Relaxed structures from a DFT study of As substituting for Si at the Σ5 (001) twist grain boundary in diamond-cubic Si

They can include metastable forms and reference structures, such as a clean host or a free molecule. Learned potentials proposed many of the starting structures, and made any amorphous part.

A periodic cell (AsSi251, charge +1), relaxed in r2SCAN:
252
Lattice="8.6081 8.6081 0 -8.6081 8.6081 0 1.5371 -4.3035 33.903" pbc="T T T"
Si 1.141 3.512 0.177
Si 1.141 12.12 0.177
Si -6.32 10.157 0.418
Si 2.289 10.157 0.418
Si -2.65 10.709 0.687
Si 5.958 10.709 0.687
Si -1.782 5.955 0.909
Si -1.782 14.563 0.909
Si -3.616 7.389 1.305
Si 4.992 7.389 1.306
Si -7.922 8.693 1.303
Si 0.686 8.692 1.303
Si -5.449 5.953 1.696
Si 3.159 5.953 1.696
Si -4.583 10.705 1.92
Si 4.026 10.706 1.921
Si -0.912 1.555 2.188
Si -0.911 10.163 2.187
Si 0.241 3.515 2.427
Si 0.241 12.123 2.427
Si -6.941 7.287 2.921
Si 1.666 7.287 2.922
Si -1.318 5.187 3.045
Si -1.318 13.795 3.044
Si 3.608 4.063 3.056
Si -3.726 8.904 3.138
Si 4.883 8.905 3.138
Si 3.609 12.672 3.057
Si 1.775 3.25 4.25
Si -1.873 9.744 4.279
Si 6.734 9.745 4.281
Si 1.776 11.858 4.25
Si -3.234 4.718 4.359
Si 5.373 4.717 4.357
Si 0.056 6.453 4.38
Si 0.056 15.061 4.379
Si -5.381 8.111 4.458
Si 3.226 8.112 4.458
Si -6.128 9.99 5.633
Si 2.48 9.991 5.634
Si -2.545 2.941 5.69
Si -4.279 6.418 5.687
Si 4.327 6.416 5.684
Si -0.86 8.172 5.679
Si 7.749 8.173 5.678
Si -2.544 11.547 5.686
Si 0.89 4.771 5.776
Si 0.893 13.382 5.775
Si -2.59 7.33 7.038
Si 6.017 7.329 7.032
Si -4.335 10.759 7.012
Si 4.27 10.762 7.016
Si 0.833 0.483 7.056
Si -0.851 3.838 7.072
Si -5.969 5.577 7.091
Si 2.637 5.577 7.09
Si 0.832 9.092 7.055
Si -0.849 12.445 7.067
Si 3.445 3.849 8.426
Si -1.737 5.595 8.38
Si 6.872 5.596 8.373
Si -6.842 7.344 8.382
Si 1.756 7.34 8.38
Si -3.464 9.042 8.396
Si 5.145 9.039 8.391
Si 3.447 12.463 8.435
Si -0.014 2.149 8.482
Si -0.017 10.76 8.481
Si 5.156 4.756 9.746
Si 0.013 6.459 9.706
Si 0.017 15.065 9.696
Si -1.768 1.271 9.802
Si 1.734 3.015 9.811
Si -3.451 4.757 9.759
Si -5.146 8.178 9.797
Si 3.455 8.187 9.785
Si -1.759 9.875 9.805
Si 1.73 11.621 9.812
Si -2.636 3.034 11.098
Si 0.843 4.77 11.118
Si -0.838 8.124 11.132
Si 7.799 8.132 11.121
Si -2.657 11.639 11.093
Si 0.855 13.392 11.121
Si 2.588 1.282 11.152
Si 4.305 6.445 11.155
Si -4.273 6.458 11.175
Si 2.588 9.89 11.155
Si -0.893 3.837 12.419
Si -0.879 12.405 12.393
Si 0.864 0.441 12.52
Si 4.278 2.185 12.509
Si -6.06 5.67 12.508
Si 2.529 5.673 12.505
Si 6.088 7.286 12.487
Si 0.856 9.041 12.506
Si 4.281 10.8 12.498
Si -2.481 7.224 12.558
Si -3.231 9.099 13.737
Si -0.05 2.163 13.817
Si 3.235 3.892 13.823
Si 5.381 9.118 13.753
Si -0.061 10.748 13.826
Si 3.245 12.498 13.832
Si -1.776 5.359 13.944
As 6.843 5.37 13.948
Si -6.732 7.472 13.914
Si 1.865 7.476 13.917
Si -3.606 4.546 15.142
Si -4.884 8.312 15.062
Si 3.714 8.321 15.057
Si 1.334 12.006 15.142
Si 1.323 3.428 15.158
Si 4.958 4.553 15.185
Si -1.657 1.33 15.282
Si -1.676 9.92 15.278
Si -0.246 5.096 15.771
Si -0.188 13.676 15.833
Si 0.911 -1.543 16.006
Si 0.907 7.056 16.01
Si -4.027 6.51 16.279
Si 4.582 6.539 16.292
Si 5.454 2.65 16.515
Si -3.159 2.659 16.505
Si -0.686 -0.079 16.903
Si 3.609 1.22 16.893
Si -0.691 8.523 16.903
Si 3.615 9.833 16.894
Si 1.779 2.658 17.294
Si 1.774 11.264 17.298
Si -5.96 6.506 17.512
Si 2.642 6.507 17.514
Si -2.295 7.057 17.786
Si 6.32 7.07 17.793
Si -1.142 5.097 18.024
Si 7.443 5.097 18.052
Si 0.291 1.324 18.524
Si 0.285 9.926 18.524
Si -2.7 3.425 18.644
Si 5.898 3.415 18.657
Si 2.225 4.544 18.656
Si -5.107 8.314 18.729
Si 3.5 8.314 18.728
Si 2.227 13.153 18.655
Si 0.391 5.36 19.848
Si -3.26 7.473 19.878
Si 5.346 7.479 19.884
Si 0.396 13.965 19.855
Si -1.323 2.158 19.976
Si -4.62 3.888 19.961
Si 3.981 3.889 19.968
Si -1.322 10.761 19.982
Si 1.854 0.499 20.058
Si 1.852 9.106 20.058
Si 1.098 -1.377 21.229
Si 1.097 7.228 21.227
Si 2.946 2.189 21.304
Si -3.929 5.668 21.286
Si 4.678 5.669 21.289
Si -2.254 9.051 21.278
Si 6.358 9.057 21.278
Si 2.947 10.798 21.299
Si -0.481 3.833 21.376
Si -0.484 12.439 21.38
Si -0.555 -0.472 22.637
Si -5.723 6.455 22.612
Si 2.883 6.456 22.613
Si -0.555 8.135 22.635
Si 4.637 1.285 22.66
Si 1.258 3.031 22.712
Si -2.233 4.76 22.657
Si 6.374 4.761 22.66
Si 4.637 9.895 22.659
Si 1.261 11.638 22.711
Si 0.353 1.265 23.99
Si -3.114 3.026 24.006
Si 5.494 3.026 24.007
Si -6.523 4.759 24.048
Si 2.085 4.759 24.048
Si -1.394 6.457 24.036
Si 7.215 6.458 24.038
Si -4.86 8.171 23.997
Si 3.749 8.172 23.997
Si 0.353 9.872 23.988
Si -1.376 2.15 25.348
Si -1.375 10.758 25.347
Si 2.05 0.429 25.388
Si -4.811 3.877 25.407
Si 3.796 3.877 25.407
Si 0.339 5.605 25.376
Si 8.948 5.605 25.376
Si -3.134 7.311 25.359
Si 5.474 7.312 25.359
Si 2.05 9.038 25.387
Si 1.193 -1.299 26.735
Si -2.265 0.429 26.704
Si -0.518 3.876 26.723
Si 8.09 3.876 26.723
Si 1.193 7.309 26.735
Si -2.265 9.037 26.703
Si 2.908 2.156 26.763
Si -3.942 5.603 26.752
Si 4.666 5.603 26.752
Si 2.908 10.764 26.763
Si -0.553 -0.453 28.062
Si 4.647 1.28 28.104
Si 1.179 3.042 28.122
Si -2.216 4.742 28.114
Si 6.392 4.742 28.114
Si -5.682 6.457 28.074
Si 2.926 6.457 28.074
Si -0.552 8.155 28.062
Si 4.646 9.888 28.104
Si 1.179 11.65 28.122
Si 0.273 1.275 29.399
Si 0.273 9.883 29.399
Si 3.766 -0.454 29.451
Si -3.105 3.02 29.452
Si 5.503 3.02 29.452
Si -6.521 4.778 29.475
Si 2.087 4.778 29.475
Si -1.352 6.458 29.498
Si 7.256 6.458 29.498
Si 3.765 8.154 29.452
Si 2.014 0.474 30.732
Si 2.014 9.082 30.732
Si -1.414 2.115 30.809
Si 7.194 2.116 30.809
Si -4.824 3.859 30.833
Si 3.784 3.859 30.832
Si -3.147 7.245 30.823
Si 5.461 7.245 30.823
Si 0.435 -2.922 30.882
Si 0.435 5.685 30.882
Si -2.453 0.417 32.146
Si 2.856 2.149 32.131
Si -0.319 3.807 32.05
Si 8.289 3.807 32.05
Si -2.454 9.025 32.146
Si 2.856 10.757 32.132
Si -3.817 5.438 32.228
Si 4.791 5.438 32.228
Si 1.14 -1.053 32.26
Si 1.14 7.555 32.26
Si -1.969 4.601 33.376
Si 6.64 4.601 33.376
Si -0.693 -0.238 33.453
Si 4.235 0.882 33.461
Si -0.693 8.37 33.453
Si 4.235 9.49 33.461
Si 1.245 2.986 33.585
Si 1.245 11.594 33.585

A periodic cell (AsSi251, charge +1), relaxed in r2SCAN:
252
Lattice="8.6081 8.6081 0 -8.6081 8.6081 0 1.5371 -4.3035 33.903" pbc="T T T"
Si 1.142 3.512 0.178
Si 1.142 12.12 0.178
Si -6.319 10.157 0.418
Si 2.289 10.157 0.419
Si -2.649 10.708 0.688
Si 5.959 10.708 0.688
Si -1.781 5.954 0.91
Si -1.782 14.562 0.91
Si -3.615 7.389 1.306
Si 4.993 7.388 1.306
Si -7.921 8.692 1.304
Si 0.687 8.692 1.304
Si -5.448 5.952 1.697
Si 3.16 5.952 1.697
Si -4.582 10.705 1.921
Si 4.026 10.705 1.921
Si -0.911 1.554 2.189
Si -0.911 10.162 2.189
Si 0.242 3.514 2.429
Si 0.242 12.122 2.429
Si -6.941 7.287 2.923
Si 1.667 7.287 2.923
Si -1.318 5.187 3.046
Si -1.318 13.795 3.046
Si 3.609 4.063 3.057
Si -3.725 8.904 3.139
Si 4.883 8.904 3.139
Si 3.609 12.671 3.057
Si 1.776 3.249 4.252
Si -1.873 9.744 4.281
Si 6.735 9.744 4.282
Si 1.776 11.858 4.252
Si -3.234 4.717 4.36
Si 5.374 4.717 4.359
Si 0.057 6.453 4.381
Si 0.057 15.061 4.381
Si -5.381 8.111 4.459
Si 3.227 8.111 4.459
Si -6.128 9.989 5.636
Si 2.48 9.99 5.635
Si -2.543 2.939 5.69
Si -4.28 6.416 5.687
Si 4.328 6.416 5.687
Si -0.859 8.172 5.68
Si 7.749 8.172 5.681
Si -2.543 11.548 5.689
Si 0.892 4.772 5.777
Si 0.892 13.381 5.777
Si -2.59 7.328 7.036
Si 6.017 7.328 7.037
Si -4.335 10.76 7.014
Si 4.273 10.76 7.015
Si 0.833 0.482 7.059
Si -0.849 3.837 7.071
Si -5.97 5.577 7.093
Si 2.639 5.577 7.092
Si 0.833 9.091 7.057
Si -0.85 12.446 7.071
Si 3.449 3.852 8.431
Si -1.737 5.594 8.378
Si 6.872 5.595 8.38
Si -6.848 7.34 8.386
Si 1.762 7.342 8.383
Si -3.464 9.039 8.393
Si 5.145 9.039 8.394
Si 3.448 12.459 8.431
Si -0.016 2.15 8.484
Si -0.016 10.759 8.482
Si 0.015 6.457 9.703
Si 0.013 15.066 9.708
Si -1.763 1.266 9.804
Si 1.736 3.015 9.811
Si -3.451 4.756 9.757
Si 5.156 4.758 9.758
Si -5.148 8.178 9.793
Si 3.461 8.177 9.793
Si -1.765 9.876 9.801
Si 1.733 11.622 9.809
Si -2.641 3.031 11.096
Si 0.847 4.772 11.118
Si -0.837 8.125 11.125
Si 7.774 8.127 11.132
Si -2.64 11.639 11.096
Si 0.846 13.377 11.121
Si 2.588 1.279 11.153
Si -4.279 6.456 11.17
Si 4.333 6.459 11.175
Si 2.591 9.89 11.151
Si -0.892 3.834 12.411
Si -0.899 12.446 12.418
Si 0.856 0.439 12.511
Si 4.275 2.199 12.502
Si -6.068 5.67 12.5
Si 2.541 5.668 12.501
Si -2.482 7.224 12.546
Si 0.854 9.044 12.501
Si 4.279 10.799 12.503
Si 6.126 7.229 12.553
Si -3.241 9.094 13.725
Si 5.383 9.107 13.733
Si -0.059 2.158 13.812
Si 3.232 3.894 13.835
Si -0.039 10.765 13.809
Si 3.234 12.501 13.827
Si -1.785 5.356 13.93
Si 6.83 5.363 13.942
Si -6.743 7.471 13.91
Si 1.881 7.487 13.903
Si -3.61 4.541 15.133
Si 4.997 4.546 15.135
Si -4.897 8.321 15.055
Si 3.731 8.314 15.057
Si 1.317 12.045 15.146
Si 1.318 3.42 15.152
Si -1.698 9.983 15.241
Si -1.667 1.322 15.272
Si -0.267 5.076 15.764
Si -0.248 13.709 15.769
Si 0.909 -1.55 16.007
Si 0.942 6.995 15.992
Si -4.04 6.511 16.256
Si 4.578 6.51 16.278
Si -3.157 2.659 16.498
Si 5.428 2.663 16.519
Si -0.69 -0.081 16.894
Si 3.603 1.218 16.895
As -0.69 8.52 16.894
Si 3.621 9.826 16.89
Si 1.773 2.658 17.291
Si 1.796 11.27 17.271
Si -5.962 6.507 17.511
Si 2.656 6.509 17.533
Si -2.326 7.001 17.797
Si 6.315 7.063 17.783
Si -1.122 5.079 18.025
Si 7.467 5.103 18.021
Si 0.285 1.32 18.519
Si 0.315 9.981 18.55
Si -2.706 3.422 18.64
Si 5.903 3.439 18.646
Si 2.225 4.539 18.657
Si -5.115 8.314 18.728
Si 3.512 8.322 18.729
Si 2.225 13.152 18.654
Si 0.392 13.97 19.844
Si 0.398 5.355 19.857
Si -3.269 7.49 19.886
Si 5.355 7.474 19.879
Si -1.323 2.159 19.974
Si -4.621 3.891 19.958
Si 3.985 3.89 19.966
Si -1.343 10.767 19.977
Si 1.847 0.5 20.058
Si 1.863 9.096 20.065
Si 1.097 -1.379 21.227
Si 1.097 7.224 21.234
Si 2.946 2.189 21.3
Si -3.929 5.668 21.286
Si 4.68 5.67 21.287
Si -2.249 9.054 21.285
Si 6.357 9.056 21.275
Si 2.949 10.804 21.302
Si -0.484 3.83 21.38
Si -0.476 12.441 21.373
Si -0.555 -0.472 22.634
Si -5.724 6.457 22.611
Si 2.888 6.455 22.615
Si -0.552 8.135 22.641
Si 4.634 1.287 22.66
Si 1.26 3.03 22.712
Si -2.233 4.761 22.659
Si 6.376 4.757 22.656
Si 4.638 9.892 22.657
Si 1.26 11.638 22.711
Si 0.353 1.263 23.989
Si -3.116 3.026 24.006
Si 5.495 3.026 24.007
Si -6.522 4.759 24.047
Si 2.085 4.758 24.049
Si -1.394 6.456 24.039
Si 7.216 6.456 24.034
Si -4.859 8.171 23.998
Si 3.75 8.172 23.998
Si 0.355 9.873 23.992
Si -1.376 2.15 25.346
Si -1.375 10.758 25.349
Si 2.051 0.43 25.388
Si -4.811 3.877 25.407
Si 3.798 3.876 25.407
Si 0.34 5.604 25.377
Si 8.948 5.605 25.375
Si -3.134 7.311 25.361
Si 5.476 7.309 25.358
Si 2.052 9.038 25.389
Si 1.194 -1.3 26.735
Si -2.264 0.428 26.703
Si -0.518 3.875 26.724
Si 8.091 3.877 26.724
Si 1.193 7.308 26.736
Si -2.264 9.037 26.705
Si 2.908 2.156 26.764
Si -3.942 5.602 26.753
Si 4.667 5.602 26.752
Si 2.908 10.764 26.765
Si -0.552 -0.453 28.062
Si 4.647 1.28 28.105
Si 1.18 3.041 28.122
Si -2.216 4.741 28.115
Si 6.392 4.742 28.114
Si -5.682 6.456 28.075
Si 2.927 6.456 28.075
Si -0.552 8.155 28.064
Si 4.648 9.887 28.104
Si 1.18 11.649 28.123
Si 0.274 1.274 29.399
Si 0.273 9.883 29.4
Si 3.766 -0.454 29.452
Si -3.104 3.019 29.452
Si 5.504 3.02 29.453
Si -6.52 4.778 29.476
Si 2.087 4.778 29.476
Si -1.352 6.457 29.499
Si 7.257 6.458 29.499
Si 3.766 8.154 29.452
Si 2.015 0.473 30.733
Si 2.015 9.081 30.733
Si -1.413 2.115 30.809
Si 7.194 2.115 30.81
Si -4.823 3.859 30.833
Si 3.784 3.859 30.833
Si -3.146 7.245 30.824
Si 5.462 7.245 30.824
Si 0.435 -2.923 30.883
Si 0.435 5.685 30.883
Si -2.453 0.416 32.147
Si 2.856 2.148 32.133
Si -0.318 3.806 32.051
Si 8.29 3.807 32.051
Si -2.453 9.024 32.147
Si 2.856 10.756 32.133
Si -3.816 5.437 32.229
Si 4.792 5.438 32.229
Si 1.141 -1.053 32.261
Si 1.141 7.555 32.261
Si -1.968 4.6 33.377
Si 6.64 4.6 33.377
Si -0.692 -0.239 33.454
Si 4.236 0.881 33.462
Si -0.692 8.369 33.454
Si 4.236 9.49 33.463
Si 1.246 2.985 33.586
Si 1.246 11.594 33.586

A periodic cell (AsSi251, charge +1), relaxed in r2SCAN:
252
Lattice="8.6081 8.6081 0 -8.6081 8.6081 0 1.5371 -4.3035 33.903" pbc="T T T"
Si 1.142 3.512 0.177
Si 1.142 12.12 0.176
Si -6.319 10.157 0.417
Si 2.29 10.157 0.417
Si -2.649 10.708 0.687
Si 5.959 10.708 0.688
Si -1.781 5.954 0.91
Si -1.781 14.562 0.909
Si -3.615 7.389 1.305
Si 4.993 7.389 1.306
Si -7.921 8.692 1.303
Si 0.687 8.692 1.303
Si -5.448 5.953 1.696
Si 3.16 5.952 1.696
Si -4.582 10.705 1.92
Si 4.026 10.705 1.92
Si -0.911 1.554 2.188
Si -0.911 10.163 2.187
Si 0.242 3.514 2.428
Si 0.242 12.123 2.426
Si -6.941 7.287 2.922
Si 1.667 7.287 2.922
Si -1.317 5.187 3.046
Si -1.318 13.795 3.044
Si 3.608 4.062 3.057
Si -3.725 8.904 3.138
Si 4.884 8.904 3.138
Si 3.609 12.671 3.056
Si 1.776 11.858 4.25
Si 1.776 3.249 4.252
Si -1.873 9.744 4.279
Si 6.736 9.745 4.281
Si -3.234 4.717 4.358
Si 5.374 4.717 4.358
Si 0.058 6.452 4.38
Si 0.056 15.062 4.38
Si -5.381 8.112 4.458
Si 3.228 8.111 4.458
Si -6.129 9.989 5.636
Si 2.481 9.99 5.633
Si -2.542 2.941 5.689
Si -4.28 6.416 5.685
Si 4.328 6.416 5.686
Si -0.86 8.171 5.678
Si 7.748 8.172 5.68
Si -2.544 11.547 5.687
Si 0.894 4.772 5.777
Si 0.892 13.381 5.774
Si -2.59 7.328 7.035
Si 6.016 7.328 7.037
Si -4.335 10.76 7.014
Si 4.274 10.759 7.013
Si 0.831 0.482 7.059
Si -0.848 3.839 7.072
Si -5.971 5.577 7.09
Si 2.641 5.575 7.094
Si 0.834 9.09 7.053
Si -0.85 12.446 7.067
Si 3.45 3.849 8.435
Si -1.737 5.596 8.38
Si 6.872 5.594 8.378
Si -6.847 7.34 8.386
Si 1.76 7.342 8.382
Si -3.467 9.037 8.392
Si 5.146 9.041 8.394
Si 3.452 12.461 8.427
Si -0.017 2.151 8.483
Si -0.017 10.758 8.477
Si 0.018 6.457 9.706
Si 0.01 15.067 9.707
Si -1.763 1.267 9.805
Si 1.732 3.016 9.811
Si -3.451 4.756 9.757
Si 5.16 4.76 9.759
Si -5.149 8.178 9.795
Si 3.461 8.172 9.791
Si -1.764 9.874 9.796
Si 1.734 11.622 9.8
Si -2.637 3.034 11.097
Si 0.843 4.771 11.121
Si -0.854 8.122 11.127
Si 7.776 8.128 11.132
Si 2.603 9.9 11.144
Si -2.652 11.627 11.095
Si 0.865 13.38 11.116
Si 2.583 1.28 11.152
Si -4.277 6.456 11.17
Si 4.332 6.457 11.176
Si -0.895 3.835 12.419
Si -0.917 12.491 12.392
Si 0.856 0.438 12.514
Si 4.264 2.2 12.507
Si -6.063 5.675 12.507
Si 2.538 5.673 12.498
Si 6.126 7.231 12.549
Si 0.882 8.999 12.477
Si 4.288 10.793 12.506
Si -2.488 7.215 12.559
Si -3.245 9.099 13.716
Si 5.385 9.102 13.742
Si -0.059 2.156 13.815
Si 3.222 3.9 13.839
As -0.061 10.761 13.818
Si 3.236 12.496 13.822
Si -1.787 5.35 13.947
Si -6.736 7.478 13.915
Si 1.879 7.469 13.932
Si 6.822 5.372 13.957
Si -3.619 4.538 15.148
Si 4.987 4.551 15.14
Si -4.883 8.311 15.063
Si 3.731 8.314 15.063
Si 1.311 3.421 15.156
Si 1.331 12.081 15.183
Si -1.666 1.324 15.277
Si -1.721 9.887 15.3
Si -0.256 5.087 15.774
Si -0.263 13.721 15.784
Si 0.914 -1.545 16.011
Si 0.907 7.04 16.013
Si -4.029 6.509 16.279
Si 4.581 6.513 16.285
Si -3.16 2.654 16.508
Si 5.44 2.676 16.513
Si -0.689 -0.08 16.899
Si 3.617 1.219 16.895
Si -0.675 8.516 16.909
Si 3.619 9.823 16.897
Si 1.781 2.657 17.29
Si 1.78 11.247 17.298
Si -5.96 6.512 17.514
Si 2.647 6.505 17.516
Si -2.296 7.058 17.783
Si 6.315 7.068 17.788
Si -1.143 5.098 18.027
Si 7.458 5.104 18.038
Si 0.292 1.322 18.52
Si 0.285 9.927 18.531
Si -2.702 3.425 18.644
Si 2.225 13.154 18.647
Si 5.906 3.428 18.653
Si 2.225 4.542 18.654
Si -5.105 8.315 18.733
Si 3.5 8.311 18.731
Si 0.393 5.359 19.848
Si 0.396 13.968 19.85
Si -3.257 7.477 19.878
Si 5.349 7.478 19.881
Si -1.321 2.159 19.974
Si -4.623 3.887 19.956
Si 3.984 3.891 19.965
Si -1.326 10.766 19.982
Si 1.854 0.501 20.058
Si 1.855 9.105 20.061
Si 1.101 -1.377 21.227
Si 1.098 7.228 21.228
Si 2.947 2.19 21.302
Si -3.931 5.668 21.281
Si 4.68 5.67 21.287
Si -2.251 9.053 21.279
Si 6.359 9.057 21.275
Si 2.948 10.799 21.3
Si -0.481 3.833 21.376
Si -0.48 12.442 21.378
Si -0.554 -0.472 22.634
Si -5.722 6.456 22.611
Si 2.885 6.457 22.612
Si -0.554 8.136 22.636
Si 4.638 1.286 22.659
Si 1.26 3.032 22.711
Si -2.234 4.76 22.655
Si 6.376 4.761 22.658
Si 4.639 9.895 22.657
Si 1.261 11.639 22.711
Si 0.354 1.265 23.988
Si -3.113 3.027 24.005
Si 5.495 3.026 24.006
Si -6.522 4.76 24.047
Si 2.086 4.759 24.047
Si -1.394 6.456 24.035
Si 7.216 6.458 24.036
Si -4.858 8.172 23.996
Si 3.75 8.173 23.996
Si 0.354 9.872 23.989
Si -1.375 2.15 25.346
Si -1.374 10.758 25.347
Si 2.051 0.43 25.386
Si -4.81 3.877 25.406
Si 3.798 3.877 25.406
Si 0.339 5.605 25.374
Si 8.949 5.605 25.375
Si -3.133 7.311 25.358
Si 5.475 7.312 25.358
Si 2.052 9.038 25.387
Si 1.194 -1.299 26.734
Si -2.264 0.43 26.703
Si -0.517 3.876 26.722
Si 8.091 3.877 26.723
Si 1.193 7.309 26.733
Si -2.264 9.037 26.703
Si 2.909 2.156 26.762
Si -3.941 5.603 26.751
Si 4.667 5.603 26.751
Si 2.909 10.765 26.763
Si -0.552 -0.453 28.062
Si 4.647 1.28 28.103
Si 1.18 3.042 28.121
Si -2.215 4.742 28.113
Si 6.393 4.742 28.113
Si -5.681 6.457 28.073
Si 2.927 6.457 28.073
Si -0.551 8.155 28.062
Si 4.647 9.889 28.103
Si 1.18 11.65 28.121
Si 0.274 1.275 29.398
Si 0.274 9.883 29.398
Si 3.766 -0.454 29.451
Si -3.104 3.02 29.451
Si 5.504 3.02 29.451
Si -6.52 4.779 29.474
Si 2.088 4.778 29.474
Si -1.351 6.458 29.497
Si 7.257 6.458 29.498
Si 3.766 8.154 29.451
Si 2.015 0.474 30.732
Si 2.015 9.082 30.732
Si -1.413 2.116 30.808
Si 7.195 2.116 30.808
Si -4.823 3.859 30.832
Si 3.785 3.859 30.832
Si -3.146 7.245 30.822
Si 5.462 7.245 30.822
Si 0.436 -2.922 30.882
Si 0.436 5.685 30.882
Si -0.318 3.807 32.05
Si 8.29 3.807 32.05
Si -2.452 0.417 32.146
Si 2.857 2.149 32.131
Si -2.453 9.025 32.146
Si 2.857 10.757 32.131
Si -3.816 5.438 32.228
Si 4.792 5.438 32.228
Si 1.141 -1.053 32.26
Si 1.141 7.555 32.259
Si -1.968 4.6 33.376
Si 6.64 4.601 33.376
Si -0.692 -0.238 33.454
Si 4.236 0.882 33.461
Si -0.692 8.37 33.453
Si 4.236 9.49 33.461
Si 1.246 2.986 33.585
Si 1.246 11.594 33.585
